Relaxed structures: I41/amd LuVO4(110) on Fm-3m CaSe(100)

3 cells of LuVO4(110) on 5 of CaSe(100), with [001] along [001]; the film is strained by +0.5% and −4.4% in the plane and +1.4% along its normal. The learned potential PET-MAD placed the film on the substrate, for up to three pairs of terminations. DFT then relaxed up to 6 Å on each side of the interface, with the rest of the substrate held and the rest of the film rigid, and the same atoms of each slab alone.

The interface (35 Ca, 24 Lu, 96 O, 35 Se and 24 V atoms), relaxed in r2SCAN+rVV10:
214
Lattice="4.1864 4.1864 0 -12.5591 8.3727 0 0 0 53.76" pbc="T T F"
Se -2.093 2.092 6.96
Se 2.093 2.092 6.96
Se -6.279 6.279 6.96
Se -2.093 6.279 6.96
Se -6.279 10.465 6.96
Ca 0.001 -0.001 7.072
Ca -4.186 4.185 7.072
Ca 0.001 4.185 7.072
Ca -8.372 8.372 7.072
Ca -4.186 8.372 7.072
Ca -2.093 2.093 9.925
Ca 2.094 2.093 9.925
Ca -6.279 6.279 9.925
Ca -2.093 6.279 9.925
Ca -6.279 10.466 9.925
Se -4.188 4.186 9.967
Se -0.002 4.186 9.967
Se 4.185 4.186 9.967
Se -8.374 8.372 9.967
Se -4.188 8.372 9.967
Ca 0 0 12.905
Se -2.093 2.093 12.905
Se 2.093 2.093 12.905
Ca -4.186 4.186 12.905
Ca 0 4.186 12.905
Se -6.279 6.279 12.905
Se -2.093 6.279 12.905
Ca -8.373 8.373 12.905
Ca -4.186 8.373 12.905
Se -6.279 10.466 12.905
Se 0 0 15.865
Ca -2.093 2.093 15.865
Ca 2.093 2.093 15.865
Se -4.186 4.186 15.865
Se 0 4.186 15.865
Ca -6.279 6.279 15.865
Ca -2.093 6.279 15.865
Se -8.373 8.373 15.865
Se -4.186 8.373 15.865
Ca -6.279 10.466 15.865
Ca 0 0 18.825
Se -2.093 2.093 18.825
Se 2.093 2.093 18.825
Ca -4.186 4.186 18.825
Ca 0 4.186 18.825
Se -6.279 6.279 18.825
Se -2.093 6.279 18.825
Ca -8.373 8.373 18.825
Ca -4.186 8.373 18.825
Se -6.279 10.466 18.825
Se -4.18 4.182 21.699
Ca -2.087 6.276 21.742
Ca -2.043 2.119 21.783
Se 0.056 4.205 21.755
Ca -6.318 6.244 21.781
Se -4.232 8.346 21.756
Se -8.396 8.346 21.861
Se -12.529 8.388 21.87
Ca -6.303 10.44 21.872
Ca -10.435 10.481 21.874
Ca -4.176 4.18 24.519
Se -2.08 6.271 24.624
Ca 0.036 4.316 24.675
Ca -4.2 8.225 24.678
Se -2.051 2.263 24.787
Se -6.302 6.096 24.779
Ca 0.025 0.082 24.875
Ca -8.383 8.267 24.853
Se 2.123 2.2 24.952
Se -6.294 10.329 24.957
O -0.312 4.707 26.966
O -3.826 7.807 26.964
O -8.953 8.61 27.135
O -11.919 8.083 27.151
O -1.754 1.2 27.609
O -6.557 7.104 27.628
V -10.431 8.338 27.949
V 0.848 5.35 28.082
V -4.969 7.143 28.085
Lu -8.334 10.43 28.186
Lu -1.321 3.297 28.251
Lu -6.982 5.005 28.259
O -3.466 2.781 28.747
O -4.831 5.518 28.733
O -10.419 9.74 28.944
O -6.245 11.112 28.931
O 0.593 4.174 29.294
O -4.705 8.303 29.31
O -2.159 4.814 29.603
O -1.951 7.67 29.6
O -7.537 9.107 29.724
O -9.132 11.749 29.727
O -0.575 2.066 29.835
O -7.722 6.227 29.849
Lu -4.15 4.15 30.468
V -2.057 6.243 30.534
V -0.653 0.598 30.674
Lu 1.437 2.696 30.65
V -7.649 7.702 30.676
Lu -5.553 9.79 30.652
O -3.468 6.168 31.464
O -0.649 6.32 31.468
O -9.084 7.622 31.557
O -11.783 9.056 31.564
O 2.17 4.703 31.651
O -6.293 7.789 31.662
O -2.753 3.372 32.14
O -5.553 4.933 32.135
O 0.067 3.52 32.222
O -4.188 8.97 32.228
O -9.75 10.341 32.201
O -6.929 10.523 32.195
V -1.36 3.452 33.122
V -6.942 4.848 33.122
Lu 0.733 5.545 33.12
Lu -4.849 6.94 33.12
Lu -10.431 8.336 33.12
V -8.338 10.429 33.122
O -1.486 2.07 34.092
O -1.23 4.828 34.1
O -6.812 6.223 34.1
O -2.882 7.652 34.092
O -8.464 9.047 34.092
O -8.207 11.805 34.1
O 1.305 1.371 34.639
O 1.559 4.132 34.636
O -4.023 5.527 34.636
O -9.604 6.923 34.636
O -0.09 6.953 34.639
O -5.672 8.349 34.639
Lu -0.663 0.662 35.612
V 1.431 2.753 35.611
V -4.15 4.148 35.611
Lu -2.058 6.244 35.612
Lu -7.64 7.639 35.612
V -5.546 9.73 35.611
O 0.065 2.613 36.597
O 2.794 2.898 36.6
O -5.517 4.009 36.597
O -2.787 4.293 36.6
O -8.369 5.689 36.6
O -6.912 9.591 36.597
O -2.091 1.503 37.111
O -0.636 5.407 37.12
O -6.218 6.802 37.12
O -3.487 7.085 37.111
O -11.799 8.198 37.12
O -9.068 8.48 37.111
Lu -1.361 3.452 38.1
Lu -6.942 4.847 38.1
V 0.733 5.545 38.102
V -4.849 6.941 38.102
V -10.431 8.336 38.102
Lu -8.338 10.429 38.1
O -3.323 2.735 39.081
O 0.607 4.163 39.073
O -4.975 5.559 39.073
O -4.718 8.317 39.081
O -10.3 9.712 39.081
O -6.37 11.14 39.073
O -0.534 2.038 39.616
O 3.398 3.465 39.62
O -2.183 4.86 39.62
O -7.765 6.255 39.62
O -1.929 7.62 39.616
O -7.511 9.016 39.616
V -0.662 0.66 40.591
Lu 1.43 2.755 40.593
Lu -4.151 4.15 40.593
V -2.057 6.241 40.591
V -7.639 7.637 40.591
Lu -5.547 9.732 40.593
O 2.124 4.786 41.538
O -3.457 6.181 41.538
O -0.659 6.304 41.539
O -9.039 7.577 41.538
O -6.241 7.699 41.539
O -11.822 9.095 41.539
O -2.764 3.376 42.175
O 0.042 3.528 42.171
O -5.54 4.923 42.171
O -4.159 8.958 42.175
O -9.741 10.354 42.175
O -6.935 10.505 42.171
V -1.359 3.452 43.099
V -6.941 4.848 43.099
V -8.337 10.429 43.099
Lu 0.733 5.546 43.167
Lu -4.849 6.941 43.167
Lu -10.431 8.337 43.167
O -1.426 2.027 44.016
O -1.293 4.877 44.014
O -6.875 6.273 44.014
O -2.822 7.609 44.016
O -8.404 9.004 44.016
O -8.27 11.854 44.014
O 1.403 4.183 44.827
O -4.179 5.579 44.827
O 0.066 6.908 44.829
O -9.761 6.974 44.827
O -5.516 8.303 44.829
O -11.098 9.699 44.829
Lu -0.66 0.662 45.511
Lu -2.056 6.244 45.511
Lu -7.638 7.639 45.511
V 1.432 2.755 45.816
V -4.15 4.151 45.816
V -5.546 9.733 45.816
O 0.024 2.386 46.674
O 2.841 3.12 46.672
O -5.558 3.782 46.674
O -2.741 4.515 46.672
O -8.323 5.911 46.672
O -6.954 9.363 46.674

The strained slab of I41/amd LuVO4(110) alone (24 Lu, 96 O and 24 V atoms), relaxed in r2SCAN+rVV10:
144
Lattice="4.1864 4.1864 0 -12.5591 8.3727 0 0 0 33.6" pbc="T T F"
O -2.04 1.727 7.058
O -0.674 5.167 7.059
O -6.256 6.562 7.059
O -3.435 7.309 7.058
O -11.838 7.957 7.059
O -9.017 8.704 7.058
V 0.737 5.54 7.913
V -4.845 6.935 7.913
V -10.427 8.331 7.913
Lu -1.357 3.446 8.206
Lu -6.938 4.842 8.206
Lu -8.334 10.424 8.206
O -3.47 2.781 8.904
O 0.758 4.111 8.903
O -4.823 5.507 8.903
O -4.866 8.363 8.904
O -10.447 9.758 8.904
O -6.219 11.089 8.903
O -0.58 2.085 9.674
O -2.132 4.807 9.677
O -7.714 6.202 9.677
O -1.975 7.667 9.674
O -7.557 9.062 9.674
O -9.109 11.784 9.677
Lu 1.434 2.749 10.527
Lu -4.147 4.145 10.527
Lu -5.543 9.726 10.527
V -0.659 0.656 10.588
V -2.054 6.238 10.588
V -7.636 7.633 10.588
O 0.742 0.743 11.518
O 2.125 4.756 11.514
O -3.457 6.152 11.514
O -0.654 6.325 11.518
O -9.039 7.547 11.514
O -6.235 7.721 11.518
O -2.764 3.368 12.124
O 0.048 3.529 12.12
O -5.534 4.925 12.12
O -4.159 8.949 12.124
O -9.741 10.345 12.124
O -6.929 10.506 12.12
V -1.356 3.447 13.065
V -6.938 4.842 13.065
Lu 0.737 5.539 13.063
Lu -4.845 6.935 13.063
Lu -10.427 8.33 13.063
V -8.334 10.424 13.065
O -1.482 2.064 14.036
O -1.226 4.822 14.044
O -6.808 6.218 14.044
O -2.878 7.646 14.036
O -8.46 9.041 14.036
O -8.203 11.8 14.044
O 1.309 1.366 14.583
O 1.563 4.126 14.579
O -4.019 5.521 14.579
O -9.6 6.917 14.579
O -0.086 6.948 14.583
O -5.668 8.343 14.583
Lu -0.659 0.656 15.555
V 1.435 2.747 15.554
V -4.146 4.143 15.554
Lu -2.054 6.238 15.555
Lu -7.636 7.633 15.555
V -5.542 9.725 15.554
O 0.069 2.608 16.54
O 2.799 2.892 16.543
O -5.513 4.003 16.54
O -2.783 4.287 16.543
O -8.365 5.683 16.543
O -6.908 9.585 16.54
O -2.087 1.498 17.054
O -0.632 5.401 17.063
O -6.214 6.797 17.063
O -3.483 7.079 17.054
O -11.796 8.192 17.063
O -9.064 8.475 17.054
Lu -1.357 3.446 18.044
Lu -6.938 4.842 18.044
V 0.737 5.54 18.045
V -4.845 6.935 18.045
V -10.427 8.331 18.045
Lu -8.334 10.423 18.044
O -3.319 2.729 19.024
O 0.611 4.157 19.016
O -4.971 5.553 19.016
O -4.715 8.311 19.024
O -10.296 9.706 19.024
O -6.366 11.135 19.016
O -0.53 2.033 19.559
O 3.402 3.459 19.563
O -2.179 4.854 19.563
O -7.761 6.25 19.563
O -1.925 7.615 19.559
O -7.507 9.01 19.559
V -0.658 0.654 20.535
Lu 1.434 2.749 20.536
Lu -4.147 4.145 20.536
V -2.053 6.236 20.535
V -7.635 7.631 20.535
Lu -5.543 9.727 20.536
O 2.128 4.78 21.481
O -3.453 6.176 21.481
O -0.655 6.298 21.482
O -9.035 7.571 21.481
O -6.237 7.694 21.482
O -11.818 9.089 21.482
O -2.76 3.371 22.118
O 0.046 3.522 22.114
O -5.535 4.918 22.114
O -4.155 8.952 22.118
O -9.737 10.348 22.118
O -6.931 10.499 22.114
V -1.355 3.447 23.043
V -6.937 4.842 23.043
V -8.333 10.424 23.043
Lu 0.737 5.54 23.11
Lu -4.845 6.936 23.11
Lu -10.427 8.331 23.11
O -1.423 2.022 23.96
O -1.289 4.872 23.958
O -6.871 6.267 23.958
O -2.818 7.603 23.96
O -8.4 8.999 23.96
O -8.266 11.849 23.958
O 1.407 4.178 24.77
O -4.175 5.573 24.77
O 0.07 6.902 24.772
O -9.757 6.969 24.77
O -5.512 8.298 24.772
O -11.094 9.693 24.772
Lu -0.656 0.656 25.454
Lu -2.052 6.238 25.454
Lu -7.634 7.633 25.454
V 1.436 2.75 25.76
V -4.146 4.145 25.76
V -5.542 9.727 25.76
O 0.027 2.38 26.617
O 2.845 3.114 26.615
O -5.554 3.776 26.617
O -2.737 4.51 26.615
O -8.319 5.905 26.615
O -6.95 9.358 26.617
